Relaxed structures: amorphous Ti90Bi10 oxide

A learned potential made each cell by melting and quenching, and DFT then relaxed it at 0 K.

A cell of the glass, with its volume free (Bi4O66Ti30), relaxed in r2SCAN+rVV10:
100
Lattice="10.5499 0 0 0 10.5499 0 0 0 10.5499" pbc="T T T"
O 2.974 0.685 0.02
O 7.386 9.604 0.013
Ti 1.149 0.178 0.193
O 0.612 2.051 0.156
O 4.602 6.644 0.304
O 8.566 1.565 0.415
Ti 3.725 5.013 0.415
O 2.182 6.447 0.463
O 5.925 1.647 0.64
Ti 3.253 8.143 0.588
O 0.063 4.458 0.79
O 7.025 7.295 1.244
O 4.892 8.934 1.214
O 1.841 9.136 1.164
Bi 8.745 5.654 1.43
O 5.491 4.803 1.547
Ti 6.267 3.034 1.817
Ti 6.607 9.107 1.77
O 0.156 0.338 1.897
Ti 8.88 0.925 2.078
O 3.001 4.4 2.075
Ti 5.477 6.574 2.107
Bi 1.015 3.136 2.361
O 8.268 9.811 2.45
O 7.713 4.096 2.526
O 3.749 7.147 2.671
Bi 0.105 8.854 2.799
O 4.86 2.692 2.903
O 7.27 1.858 3.128
O 9.715 2.135 3.223
O 5.748 10.4 3.248
O 8.953 6.854 3.419
O 6.369 7.831 3.499
O 10.143 4.491 3.555
O 1.091 6.843 3.737
Ti 3.876 4.242 3.778
O 2.016 9.234 3.913
O 5.448 5.261 3.976
Ti 8.506 3.266 4.089
Ti 2.872 7.457 4.229
Ti 5.678 1.592 4.433
O 2.241 3.289 4.408
Ti 10.329 5.999 4.593
Ti 5.872 9.357 4.702
O 9.883 9.56 4.694
Ti 7.684 6.97 4.844
O 3.755 1.002 4.896
O 7.92 5.025 4.964
O 3.17 5.768 4.973
O 4.221 8.665 5.056
O 4.637 3.231 5.267
Ti 2.785 10.11 5.347
O 7.013 2.754 5.4
O 6.118 0.389 5.713
Ti 6.15 4.592 5.669
O 7.367 8.704 5.664
O 1.469 0.78 5.839
O 9.446 2.839 5.752
O 9.291 7.158 5.837
Ti 2.686 2.438 5.93
O 0.532 5.218 6.183
O 6.306 6.431 6.165
O 2.102 7.728 6.162
Ti 9.199 9.094 6.232
O 8.944 0.443 6.777
Ti 2.54 5.958 6.839
O 2.931 4.135 6.904
Ti 8.024 2.068 6.983
O 1.101 2.639 7.119
Ti 10.25 3.889 7.124
O 0.282 9.329 7.236
O 3.17 9.784 7.197
Ti 0.297 0.866 7.392
O 5.595 4.172 7.424
O 8.209 3.996 7.547
O 3.991 6.401 7.759
Ti 1.827 8.56 7.829
O 3.694 1.9 7.895
Bi 5.815 7.58 7.924
O 8.386 8.549 8.153
O 9.658 2.1 8.377
Ti 3.978 3.634 8.387
O 1.409 6.746 8.357
O 6.984 1.939 8.495
O 1.42 0.356 8.734
Ti 3.538 0.247 8.915
Ti 6.906 4.379 8.917
O 10.475 4.466 8.895
O 6.9 6.146 9.024
O 5.317 10.464 9.091
O 3.037 8.755 9.406
O 2.662 4.37 9.588
O 5.126 3.993 9.831
Ti 8.874 8.552 9.816
Ti 6.725 0.752 9.894
Ti 0.812 5.845 9.919
Ti 9.76 3.01 10.055
O 10.199 9.684 10.061
O 9.922 6.965 10.279
O 8.06 4.007 10.357

A cell of the glass, with its volume free (Bi4O66Ti30), relaxed in r2SCAN+rVV10:
100
Lattice="10.5933 0 0 0 10.5933 0 0 0 10.5933" pbc="T T T"
O 9.379 1.742 0.127
O 5.835 9.16 0.249
O 8.45 4.941 0.432
Bi 3.878 4.295 0.469
Ti 6.71 5.847 0.937
O 0.812 2.73 1.044
Ti 9.893 3.794 1.023
Ti 0.284 1.059 1.13
O 8.185 9.916 1.051
O 6.512 1.341 1.269
O 5.943 4.143 1.522
O 2.868 5.922 1.461
O 1.109 8.323 1.503
Ti 2.836 7.817 1.578
Ti 4.999 10.527 1.61
O 0.259 4.993 2.03
O 5.718 6.916 1.993
O 8.58 3.1 2.25
Bi 9.862 6.928 2.314
O 3.877 9.202 2.285
O 2.912 3.614 2.419
Ti 6.886 2.815 2.509
O 9.792 0.498 2.563
O 4.291 1.33 2.609
O 1.574 1.106 2.678
O 7.97 5.791 2.901
O 6.2 9.779 2.863
Ti 8.03 10.31 2.997
Ti 2.093 5.207 3.277
O 2.668 7.276 3.499
O 8.298 8.528 3.483
Ti 3.018 2.154 3.574
Bi 5.239 7.974 3.801
O 7.104 1.328 3.85
Ti 0.481 0.452 4.021
O 0.852 9.316 3.962
O 0.422 6.439 4.141
O 6.554 3.686 4.182
O 3.675 5.246 4.223
O 1.48 3.794 4.465
Ti 7.744 5.189 4.537
O 9.015 10.396 4.812
O 4.303 2.767 4.931
Ti 1.621 7.951 4.864
O 2.302 0.896 5.017
O 10.291 1.778 5.166
O 6.086 5.964 5.184
Ti 6.065 1.929 5.303
O 9.363 4.523 5.287
Ti 4.802 4.612 5.428
Ti 8.445 8.602 5.365
O 8.423 6.741 5.503
O 5.063 0.409 5.656
O 6.6 8.833 5.743
Ti 0.356 3.39 5.849
O 3.004 8.903 5.771
O 10.374 8.202 5.926
Ti 10.158 6.203 6.198
Ti 3.33 0.01 6.264
O 1.642 6.606 6.266
Ti 9.26 0.818 6.504
O 6.193 3.46 6.617
O 7.251 1.142 6.676
O 4.041 5.37 6.953
O 1.519 2.808 7.141
O 8.502 9.533 7.108
O 0.107 0.019 7.233
O 0.232 4.81 7.237
Ti 6.528 9.997 7.219
O 9.273 2.5 7.365
Ti 2.727 6.571 7.742
Ti 10.267 8.886 7.738
Ti 7.618 3.203 7.799
O 2.554 0.377 7.908
O 9.543 6.946 7.898
Bi 6.035 6.354 7.979
O 4.868 10.196 7.982
O 7.965 4.923 8.27
O 4.148 7.599 8.261
O 1.347 8.178 8.394
Ti 1.268 3.86 8.616
O 6.503 8.445 8.566
O 2.328 5.336 9.014
O 7.463 0.01 9.132
O 6.98 2.627 9.383
Ti 4.646 9.059 9.445
Ti 9.268 5.828 9.486
Ti 2.583 0.905 9.576
O 2.462 2.713 9.617
O 9.764 9.088 9.562
O 10.364 4.224 9.712
O 5.54 5.748 10.065
Ti 0.861 8.429 10.188
Ti 7.726 8.977 10.17
O 4.062 0.247 10.442
Ti 7.666 1.292 10.394
O 0.024 6.802 10.378
O 7.892 7.128 10.391
O 3.017 8.361 10.405
O 1.196 0.015 10.462

A cell of the glass, with its volume free (Bi4O68Ti31), relaxed in r2SCAN+rVV10:
103
Lattice="10.5985 0 0 0 10.5985 0 0 0 10.5985" pbc="T T T"
O 3.224 1.577 0.02
Bi 3.606 8.149 0.096
O 0.56 1.826 0.169
Ti 1.592 0.307 0.269
O 1.597 7.133 0.376
Ti 0.034 8.259 0.374
O 9.636 4.374 0.49
O 4.009 6.078 0.747
Ti 9.488 2.487 1.022
O 5.248 3.677 0.979
O 1.934 4.006 1.027
O 7.589 6.089 1.034
Ti 5.689 5.491 1.147
Ti 7.658 8.054 1.332
O 8.705 0.785 1.4
O 1.473 9.424 1.365
O 5.766 7.763 1.506
O 4.848 10.544 1.684
O 9.49 8.746 1.802
Bi 4.148 1.982 2.134
Ti 8.774 5.172 2.118
Bi 2.081 5.818 2.079
O 2.169 0.946 2.198
O 8.046 3.37 2.178
O 10.361 6.169 2.181
O 7.211 9.44 2.504
Ti 5.32 9.228 2.734
O 10.382 2.668 2.766
O 5.945 5.377 3.009
O 3.481 8.687 3.049
Ti 8.99 10.219 3.043
O 8.212 6.933 3.277
Ti 1.935 9.634 3.286
O 0.11 0.144 3.448
O 2.368 3.278 3.54
Ti 1.106 1.813 3.602
O 0.826 8.266 3.879
O 7.982 1.058 3.985
Ti 10.195 6.983 3.976
Ti 7.932 2.953 4.098
O 8.696 4.758 4.158
O 0.866 5.652 4.22
Ti 6.89 6.11 4.34
O 5.487 10.128 4.475
O 2.481 0.304 4.607
O 8.611 9.291 4.604
O 6.319 3.32 4.714
O 5.768 7.516 4.751
Ti 1.735 4.286 5.019
Ti 7.598 10.522 5.527
O 1.118 2.32 5.556
O 3.047 5.146 5.743
Ti 5.051 8.894 5.709
O 4.009 2.38 5.799
O 9.619 6.696 5.786
O 8.782 2.938 5.906
O 7.234 5.463 6.126
O 3.31 8.353 6.099
Ti 2.684 1.188 6.254
Ti 9.053 4.753 6.338
O 0.387 4.503 6.414
O 6.756 1.478 6.489
Ti 5.575 2.935 6.489
O 9.011 0.321 6.577
O 6.531 9.369 6.735
O 1.33 0.063 7.114
O 3.85 10.551 7.221
O 5.036 4.829 7.341
O 0.692 8.516 7.347
Ti 0.511 2.872 7.463
Ti 9.907 7.339 7.498
Ti 2.53 9.095 7.549
Ti 8.227 2.014 7.762
O 2.179 2.343 7.921
Bi 2.936 5.51 7.891
Ti 10.261 10.225 7.888
Ti 6.591 5.578 8.015
O 8.862 8.77 8.028
O 6.876 3.393 8.072
O 9.347 3.734 8.064
O 8.612 5.914 8.08
O 4.811 2.12 8.241
O 10.131 1.48 8.258
O 0.489 6.274 8.433
O 6.311 7.328 8.397
O 3.242 7.649 8.607
Ti 6.979 9.015 8.607
O 7.653 0.388 8.697
Ti 4.32 0.589 9.129
O 0.871 4.031 9.09
O 5.338 9.705 9.284
Ti 9.912 5.2 9.379
O 3.661 4.018 9.522
O 2.681 10.116 9.451
Ti 5.421 3.343 9.642
O 6.195 5.081 9.808
O 0.124 9.804 9.829
O 8.341 2.268 10.083
Ti 2.113 3.151 10.121
O 9.568 7.053 10.226
O 5.79 1.515 10.401
Ti 7.453 0.712 10.508
O 7.583 9.202 10.458
